Relaxed surfaces of Zr4SiC2 (Cmcm)

Miller indices refer to the conventional cell with roughly a = 3.4 Å, b = 11.3 Å, c = 11.7 Å. A slab's termination, or an adsorbate's site, needn't be the most stable one. Unless it was free, the lattice is the bulk crystal's, which may come from another functional.

A (130) slab (20 C, 10 Si and 40 Zr atoms), relaxed in r2SCAN:
70
Lattice="7.6354 0 0 0 11.7028 0 0 0 26.7893" pbc="T T F"
Si 7.384 8.777 7.33
Zr 2.369 8.777 7.678
Zr 5.201 7.12 7.942
Zr 5.201 10.435 7.942
C 2.985 6.634 8.149
C 2.985 10.92 8.149
C 5.942 0.718 8.541
C 5.942 5.133 8.541
Zr 0.596 5.946 8.497
Zr 0.596 11.608 8.497
Si 1.54 2.926 8.772
Zr 3.731 1.236 8.885
Zr 3.731 4.616 8.885
Zr 6.538 2.926 8.982
Zr 0.093 8.777 10.094
Si 5.075 8.777 10.088
Zr 2.856 7.144 10.396
Zr 2.856 10.41 10.396
C 0.59 6.558 10.633
C 0.59 10.996 10.633
Zr 5.934 5.868 10.898
Zr 5.934 11.686 10.898
C 3.663 0.723 11.086
C 3.663 5.129 11.086
Zr 1.435 1.294 11.337
Zr 1.435 4.557 11.337
Zr 4.233 2.926 11.557
Si 6.864 2.926 11.644
Si 2.724 8.777 12.62
Zr 5.369 8.777 12.711
Zr 0.5 7.116 12.879
Zr 0.5 10.438 12.879
C 5.906 6.573 13.181
C 5.906 10.982 13.181
Zr 3.605 0 13.395
Zr 3.605 5.851 13.395
C 1.303 0.721 13.609
C 1.303 5.13 13.609
Zr 6.71 1.265 13.911
Zr 6.71 4.586 13.911
Zr 1.84 2.926 14.078
Si 4.486 2.926 14.169
Si 0.346 8.777 15.146
Zr 2.977 8.777 15.232
Zr 5.775 7.146 15.452
Zr 5.775 10.409 15.452
C 3.546 6.574 15.703
C 3.546 10.98 15.703
Zr 1.276 0.016 15.892
Zr 1.276 5.835 15.892
C 6.62 0.706 16.156
C 6.62 5.145 16.156
Zr 4.354 1.293 16.393
Zr 4.354 4.558 16.393
Si 2.134 2.926 16.701
Zr 7.117 2.926 16.695
Zr 0.672 8.777 17.807
Zr 3.479 7.087 17.904
Zr 3.479 10.467 17.904
Si 5.669 8.777 18.017
C 1.267 6.569 18.248
C 1.267 10.985 18.248
Zr 6.613 0.095 18.293
Zr 6.613 5.757 18.293
C 4.225 0.783 18.641
C 4.225 5.069 18.641
Zr 2.009 1.268 18.847
Zr 2.009 4.583 18.847
Zr 4.841 2.926 19.111
Si 7.461 2.926 19.46

A (023) slab (32 C, 16 Si and 64 Zr atoms), relaxed in r2SCAN:
112
Lattice="6.8925 0 0 1.7231 20.522 0 0 0 27.8179" pbc="T T F"
Zr 1.723 17.285 7.874
Zr 3.445 2.228 8.009
Zr 6.893 2.273 8.019
Zr 3.342 20.079 7.978
Zr 6.996 20.08 7.978
Zr 3.446 6.137 8.448
Zr 6.893 6.138 8.445
C 1.722 7.527 8.752
C 5.171 7.531 8.753
C 3.343 18.08 9.039
C 6.995 18.081 9.039
Si 1.731 3.965 9.088
Si 5.162 3.964 9.087
C 3.446 0.377 9.156
Si 1.725 14.494 9.247
C 6.892 0.459 9.282
Zr 3.451 9.151 9.282
Zr 6.888 9.153 9.28
C 1.722 10.747 9.407
C 5.17 10.746 9.395
Si 5.168 14.38 9.409
Zr 6.894 12.35 9.616
Zr 3.444 12.351 9.619
Zr 5.169 18.88 10.192
Zr 3.476 16.159 10.382
Zr 6.863 16.155 10.378
Zr 1.722 19.015 10.391
Zr 1.724 1.318 10.727
Zr 5.168 1.319 10.726
Zr 1.722 6.825 11.027
Zr 5.171 6.823 11.028
Zr 3.446 4.153 11.187
Zr 6.892 4.155 11.187
Zr 1.726 10.697 11.641
Zr 5.166 10.697 11.645
C 3.443 12.186 11.919
C 6.896 12.186 11.913
C 3.446 2.111 12.225
C 6.893 2.119 12.228
Si 3.447 8.546 12.153
Si 6.892 8.554 12.16
Zr 5.173 13.841 12.287
Zr 1.719 13.863 12.257
C 1.723 5.036 12.464
C 5.169 5.035 12.464
Si 3.476 19.137 12.478
Si 6.863 19.141 12.483
C 3.441 15.509 12.601
C 6.897 15.51 12.596
Zr 1.72 17.03 12.97
Zr 5.173 17.019 12.962
Zr 1.719 2.994 13.479
Zr 5.173 2.994 13.48
Zr 3.444 0.286 13.615
Zr 6.895 0.263 13.598
Zr 3.447 5.895 13.907
Zr 6.892 5.895 13.911
Zr 3.444 11.528 14.219
Zr 6.895 11.504 14.202
Zr 1.727 8.797 14.339
Zr 5.166 8.797 14.338
Zr 3.45 15.283 14.847
Zr 6.889 15.294 14.856
C 1.728 16.804 15.217
C 5.165 16.803 15.222
Si 1.693 13.176 15.34
Si 5.199 13.172 15.334
C 1.723 6.755 15.354
C 5.169 6.756 15.354
Zr 6.889 18.472 15.531
C 3.446 9.672 15.59
C 6.892 9.68 15.593
Zr 3.451 18.45 15.561
Si 3.447 3.237 15.658
Si 6.892 3.245 15.665
C 1.727 20.127 15.899
C 5.166 20.127 15.905
Zr 1.72 1.093 16.176
Zr 5.173 1.093 16.173
Zr 3.447 7.635 16.631
Zr 6.893 7.638 16.631
Zr 1.725 4.966 16.791
Zr 5.168 4.967 16.79
Zr 1.722 10.473 17.091
Zr 5.171 10.472 17.092
Zr 3.447 13.298 17.427
Zr 1.693 16.154 17.436
Zr 5.199 16.157 17.44
Zr 6.893 13.433 17.625
Zr 1.725 19.962 18.199
Zr 5.168 19.963 18.202
C 1.724 1.043 18.41
C 5.169 1.045 18.423
Si 6.894 17.933 18.409
Zr 3.451 2.637 18.538
Zr 6.888 2.64 18.536
C 3.447 11.332 18.536
Si 3.444 17.819 18.571
Si 1.716 7.826 18.73
Si 5.177 7.827 18.731
C 6.893 11.414 18.662
C 1.827 14.233 18.778
C 5.067 14.232 18.779
C 1.725 4.264 19.066
C 5.168 4.26 19.065
Zr 3.445 5.652 19.372
Zr 6.893 5.654 19.37
Zr 3.445 9.518 19.799
Zr 6.894 9.563 19.809
Zr 1.828 12.234 19.84
Zr 5.066 12.233 19.84
Zr 3.446 15.027 19.944

A (001) slab (4 C, 2 Si and 8 Zr atoms), relaxed in r2SCAN with the first 6 atoms held:
14
Lattice="3.4463 0 0 1.7231 5.6194 0 0 0 25.0512" pbc="T T F"
Zr 0 0 10.426
C 1.723 1.533 11.142
Zr 3.446 2.974 11.7
Zr 1.723 0.804 13.351
Si 1.723 4.405 13.351
Zr 3.446 2.974 15.003
Si 3.446 1.172 7.617
Zr 3.446 4.787 7.665
Zr 1.723 2.612 9.127
C 3.446 4.099 9.739
C 1.723 1.552 15.633
Zr 1.723 5.599 16.181
C 3.446 4.034 17.001
Zr 1.723 2.703 17.544

A (132) slab (20 C, 10 Si and 40 Zr atoms), relaxed in r2SCAN:
70
Lattice="7.6354 0 0 -2.969 12.7549 0 0 0 26.2818" pbc="T T F"
Zr 2.041 8.724 7.597
Zr 1.309 0.644 8.049
Si 3.858 0.717 7.977
C 0.028 9.202 8.15
C 0.699 2.667 8.428
Zr 6.072 2.027 8.557
C 5.32 4.138 8.639
Zr -0.126 4.686 8.598
Zr 2.98 3.38 8.728
Zr 5.249 9.68 8.718
Si 2.107 6.337 8.761
Zr 4.723 6.293 9.018
C 2.928 10.164 8.95
Zr 0.744 10.765 9.432
Zr -0.092 7.743 9.838
Zr 3.498 12.107 10.171
C 5.263 8.141 10.273
Si -1.514 12.055 10.314
Zr 3.726 0.969 10.769
C 5.982 1.595 10.753
Zr 2.941 8.7 10.841
Zr 0.611 2.377 10.879
C 2.931 3.103 10.936
Zr 5.192 3.723 10.949
Si -0.232 5.343 11.224
Zr 2.425 5.351 11.287
C 0.67 9.292 11.295
Zr -1.549 9.67 11.803
Zr 5.167 6.746 12.173
C 2.923 7.15 12.634
Zr 1.219 11.112 12.63
Si 3.851 11.071 12.64
C 3.633 0.578 13.054
Zr 5.938 1.334 13.141
Zr 0.636 7.711 13.141
Zr -1.562 12.711 13.083
C 0.607 2.09 13.228
Zr 2.833 2.712 13.199
Si 5.056 4.352 13.642
C -1.651 8.273 13.647
Zr 0.053 4.311 13.651
Zr 3.74 8.677 14.109
Zr 2.82 5.753 14.479
C 0.601 6.131 14.987
Zr -1.154 10.072 14.995
Si 1.503 10.08 15.057
Zr 3.715 11.7 15.333
C -1.659 12.32 15.345
Zr 3.629 0.291 15.402
Zr 5.966 6.723 15.441
C 5.894 1.073 15.529
Zr 0.515 1.699 15.513
Si 2.786 3.368 15.968
C 3.644 7.282 16.009
Zr 5.409 3.316 16.111
Zr 1.363 7.68 16.444
Zr 0.528 4.658 16.85
C 5.979 5.259 17.331
Zr 4.184 9.13 17.264
Si -0.836 9.086 17.521
Zr 3.658 5.743 17.564
C 3.587 11.285 17.643
Zr -1.709 12.043 17.554
Zr 5.804 0.641 17.725
Zr 1.398 10.737 17.683
C 3.542 0.001 17.854
C 1.244 6.221 18.132
Zr 2.931 2.024 18.233
Si 0.383 1.951 18.304
Zr -0.769 6.699 18.685

A (012) slab (16 C, 8 Si and 32 Zr atoms), relaxed in r2SCAN with the first 18 atoms held:
56
Lattice="3.4463 0 0 0 25.3415 0 0 0 26.1226" pbc="T T F"
Si 0 9.694 11.027
C 1.723 6.238 11.718
C 0 3.311 11.81
Si 1.723 25.196 12.501
Zr 0 12.889 12.69
Zr 0 16.711 12.818
Zr 1.723 4.331 12.97
C 1.723 18.247 12.989
Zr 0 7.266 13.061
Zr 0 19.937 13.061
C 1.723 21.628 13.133
Zr 1.723 10.202 13.153
Zr 0 23.163 13.304
Zr 0 1.644 13.433
Si 1.723 14.679 13.622
C 0 11.222 14.313
C 1.723 8.295 14.405
Si 0 4.838 15.096
Zr 0 2.935 7.621
Zr 0 6.874 7.604
C 1.723 8.311 7.737
Zr 1.723 0.229 7.936
C 1.723 11.685 7.983
Zr 0 9.913 8.14
Zr 0 13.085 8.1
Zr 0 22.609 8.26
Si 1.723 4.782 8.475
C 0 1.278 9.031
C 1.723 23.633 9.17
Si 0 20.204 9.955
Zr 1.723 7.871 10.089
Zr 1.723 11.73 10.263
C 0 13.277 10.331
Zr 1.723 2.332 10.432
Zr 0 24.76 10.363
Zr 1.723 14.958 10.546
Zr 0 5.22 10.553
C 0 16.586 10.597
Zr 1.723 18.162 10.629
Zr 1.723 22.015 10.902
Zr 1.723 17.879 15.37
Zr 1.723 24.961 15.433
Zr 1.723 21.763 15.476
C 0 23.379 15.519
Zr 0 9.329 15.608
Zr 1.723 12.232 15.641
Zr 0 15.17 15.694
C 0 1.305 15.784
Zr 1.723 2.708 15.913
Zr 1.723 6.73 15.917
Si 0 19.778 15.965
C 1.723 16.017 16.755
C 0 13.344 17.023
Si 1.723 9.892 17.603
Zr 1.723 14.368 18.105
Zr 0 11.693 18.485

A (023) slab (16 C, 8 Si and 32 Zr atoms), relaxed in r2SCAN with the first 22 atoms held:
56
Lattice="3.4463 0 0 1.7231 20.522 0 0 0 27.4752" pbc="T T F"
Zr 1.723 10.679 11.658
C 3.446 12.181 12.021
C 3.446 2.13 12.167
Si 3.446 8.561 12.198
Zr 1.723 13.848 12.307
C 1.723 5.045 12.446
Si 3.446 19.135 12.415
C 3.446 15.516 12.592
Zr 1.723 17.018 12.956
Zr 1.723 2.995 13.447
Zr 3.446 0.271 13.566
Zr 3.446 5.895 13.909
Zr 3.446 11.52 14.252
Zr 1.723 8.795 14.371
Zr 3.446 15.295 14.862
C 1.723 16.797 15.226
C 1.723 6.746 15.372
Si 1.723 13.177 15.402
Zr 3.446 18.464 15.511
Si 3.446 3.23 15.62
C 3.446 9.661 15.651
C 1.723 20.132 15.796
Zr 1.723 17.095 7.877
Zr 3.446 20.064 7.937
Zr 3.446 2.262 7.96
Zr 3.446 6.17 8.45
C 1.723 7.558 8.765
C 3.446 17.984 8.914
Si 1.723 3.979 9.047
C 3.446 0.45 9.165
Si 1.723 14.484 9.239
Zr 3.446 9.177 9.312
C 1.723 10.786 9.423
Zr 3.446 12.361 9.664
Zr 1.723 18.958 10.247
Zr 3.446 16.155 10.429
Zr 1.723 1.318 10.682
Zr 1.723 6.855 11.041
Zr 3.446 4.175 11.159
Zr 1.723 1.1 16.114
Zr 3.446 7.614 16.664
Zr 1.723 4.941 16.769
Zr 1.723 10.424 17.133
Zr 3.446 13.375 17.538
Zr 1.723 16.124 17.542
Zr 1.723 19.981 18.119
C 1.723 1.061 18.362
Si 3.446 17.939 18.379
Zr 3.446 2.63 18.498
C 3.446 11.394 18.626
C 1.723 14.078 18.688
Si 1.723 7.85 18.773
C 1.723 4.261 19.043
Zr 3.446 5.642 19.363
Zr 1.723 12.275 19.838
Zr 3.446 9.582 19.858

A (111) slab (32 C, 16 Si and 64 Zr atoms), relaxed in r2SCAN:
112
Lattice="11.7553 0 0 1.0103 12.1578 0 0 0 27.6862" pbc="T T F"
Zr 12.738 12.142 7.847
Zr 2.876 4.779 7.964
Zr 8.823 4.805 7.993
Zr 9.915 10.668 8.08
Zr 3.968 10.845 8.088
C 1.865 6.579 8.35
Si 1.037 2.925 8.429
C 7.759 6.574 8.385
Zr 1.418 8.778 8.449
Si 6.958 3.094 8.478
Zr 7.297 8.72 8.562
C 9.835 0.298 8.891
C 3.801 0.322 9.028
C 8.083 10.789 9.235
Zr 5.92 5.639 9.323
Zr 11.776 5.661 9.321
Si 4.744 8.627 9.35
C 2.013 10.937 9.301
Si 10.672 8.515 9.404
Zr 4.59 2.391 9.494
Zr 10.459 2.45 9.616
C 3.876 4.632 9.937
C 9.773 4.647 10
Zr 7.89 0.569 10.093
Zr 1.994 0.625 10.242
Zr 2.875 6.649 10.351
Zr 8.758 6.642 10.398
Zr 5.889 11.242 10.669
Zr 11.777 11.217 10.742
Zr 2.017 3.733 11.043
Zr 7.893 3.736 11.069
Zr 2.897 9.8 11.137
Zr 8.787 9.771 11.159
C 6.823 5.748 11.349
C 0.95 5.758 11.33
Zr 6.123 7.993 11.628
Si 5.997 1.814 11.713
Zr 12.022 7.979 11.67
Si 11.869 1.875 11.805
C 3.918 11.638 12.032
C 9.781 11.649 11.983
Zr 4.852 4.731 12.282
Zr 10.736 4.707 12.293
C 0.971 9.999 12.506
C 6.855 9.998 12.484
Si 3.732 7.678 12.748
Zr 9.46 1.54 12.784
Zr 3.609 1.556 12.793
Si 9.626 7.688 12.773
C 2.898 3.726 13.21
C 8.763 3.723 13.227
Zr 2.033 11.827 13.337
Zr 7.898 11.828 13.311
Zr 1.83 5.723 13.446
Zr 7.722 5.732 13.468
Zr 4.874 10.372 13.826
Zr 10.738 10.372 13.86
Zr 1.017 2.863 14.241
Zr 6.88 2.854 14.218
Zr 1.824 8.917 14.349
Zr 7.714 8.916 14.375
C 5.839 4.863 14.459
C 11.704 4.86 14.476
Si 4.976 0.898 14.913
Si 10.87 0.908 14.938
Zr 5.142 7.046 14.902
Zr 10.993 7.03 14.893
C 2.886 10.745 15.18
C 8.757 10.746 15.202
Zr 3.866 3.879 15.393
Zr 9.75 3.855 15.404
C 5.831 9.095 15.703
C 11.694 9.106 15.654
Si 2.732 6.711 15.881
Zr 2.58 0.607 16.017
Si 8.605 6.772 15.973
Zr 8.479 0.593 16.058
C 7.779 2.838 16.337
C 1.897 2.828 16.356
Zr 0.96 10.944 16.549
Zr 6.825 10.972 16.527
Zr 0.83 4.853 16.643
Zr 6.709 4.85 16.617
Zr 3.835 9.527 16.944
Zr 9.723 9.502 17.017
Zr 5.844 1.944 17.288
Zr 11.727 1.937 17.335
Zr 0.853 7.961 17.444
Zr 6.712 8.017 17.594
C 4.828 3.939 17.686
C 10.726 3.954 17.749
Zr 4.143 6.136 18.07
Zr 10.012 6.195 18.192
Si 3.93 0.071 18.282
Si 10.868 12.117 18.337
Zr 2.826 2.925 18.365
Zr 8.682 2.947 18.363
C 1.844 9.807 18.385
C 7.529 9.955 18.451
C 10.801 8.264 18.658
C 4.766 8.288 18.795
Zr 8.315 12.023 19.124
Si 7.644 5.492 19.208
Zr 2.439 11.966 19.238
C 0.982 2.007 19.337
C 6.843 2.012 19.301
Si 1.809 5.661 19.257
Zr 11.645 9.899 19.598
Zr 5.697 10.076 19.606
Zr 5.779 3.781 19.693
Zr 11.726 3.807 19.722
Zr 2.875 8.601 19.839

A (027) slab (28 C, 14 Si and 56 Zr atoms), relaxed in r2SCAN with the first 53 atoms held:
98
Lattice="3.4463 0 0 1.7231 41.0395 0 0 0 29.4605" pbc="T T F"
Zr 1.723 19.812 11.708
Zr 3.446 30.648 11.879
Zr 3.446 0.444 12.051
Zr 1.723 16.034 12.307
Zr 1.723 27.748 12.346
C 3.446 14.494 12.431
C 3.446 34.769 12.358
Si 1.723 2.378 12.626
Zr 1.723 12.821 12.68
Si 1.723 23.264 12.735
C 3.446 11.148 12.93
C 1.723 31.912 13.003
Zr 3.446 38.933 13.015
Zr 1.723 9.608 13.054
Zr 3.446 25.198 13.31
Zr 1.723 36.034 13.482
Zr 1.723 5.83 13.653
Zr 3.446 21.42 13.91
Zr 3.446 33.134 13.948
C 1.723 19.88 14.033
C 1.723 40.155 13.96
Si 3.446 7.764 14.229
Zr 3.446 18.207 14.283
Si 3.446 28.65 14.337
C 1.723 16.534 14.533
Zr 3.446 3.28 14.617
C 3.446 37.298 14.606
Zr 3.446 14.994 14.656
Zr 1.723 30.584 14.913
Zr 1.723 0.38 15.084
Zr 3.446 11.216 15.255
Zr 1.723 26.806 15.512
C 1.723 4.502 15.563
C 3.446 25.266 15.635
Zr 1.723 38.521 15.551
Si 1.723 13.15 15.831
Zr 1.723 23.593 15.885
Si 1.723 34.036 15.94
C 3.446 21.92 16.135
C 3.446 1.645 16.208
Zr 1.723 8.666 16.22
Zr 1.723 20.38 16.259
Zr 3.446 35.97 16.515
Zr 3.446 5.766 16.687
Zr 1.723 16.602 16.858
Zr 3.446 32.193 17.114
Zr 1.723 2.867 17.153
C 3.446 9.888 17.165
C 1.723 30.653 17.238
Si 3.446 18.537 17.433
Zr 3.446 28.979 17.488
Si 3.446 39.422 17.542
C 1.723 27.306 17.738
Zr 1.723 40.819 7.517
C 3.446 39.405 7.663
C 3.446 36.033 8.064
Zr 1.723 34.6 8.208
Zr 1.723 37.701 8.15
Zr 1.723 30.676 8.994
Zr 1.723 5.213 9.112
C 3.446 3.783 9.259
Si 3.446 32.671 9.453
Zr 1.723 2.057 9.611
C 3.446 0.397 9.663
Zr 3.446 28.104 9.83
Zr 3.446 39.888 9.891
Zr 3.446 36.062 10.452
Zr 3.446 10.606 10.715
C 1.723 29.308 10.707
C 1.723 9.171 10.839
Si 1.723 38.024 11.025
Zr 3.446 7.443 11.177
C 1.723 5.779 11.266
Si 3.446 17.916 11.37
Zr 1.723 33.537 11.401
Zr 3.446 4.242 11.481
C 3.446 26.744 11.476
C 1.723 7.021 17.771
Zr 3.446 14.062 17.84
Zr 3.446 25.789 17.941
Zr 3.446 0.366 17.976
Zr 1.723 11.171 18.282
Zr 3.446 21.983 18.401
Zr 3.446 8.269 18.771
C 1.723 15.284 18.824
Si 3.446 3.832 19.026
Si 1.723 23.925 19.031
Zr 1.723 19.418 19.383
C 3.446 12.458 19.453
Zr 1.723 5.768 19.562
Zr 3.446 16.639 19.772
Zr 1.723 13.677 20.381
C 3.446 20.68 20.39
Si 1.723 9.17 20.633
C 1.723 17.839 21.054
Zr 1.723 21.851 21.137
Zr 3.446 11.096 21.178
Zr 3.446 18.985 21.903
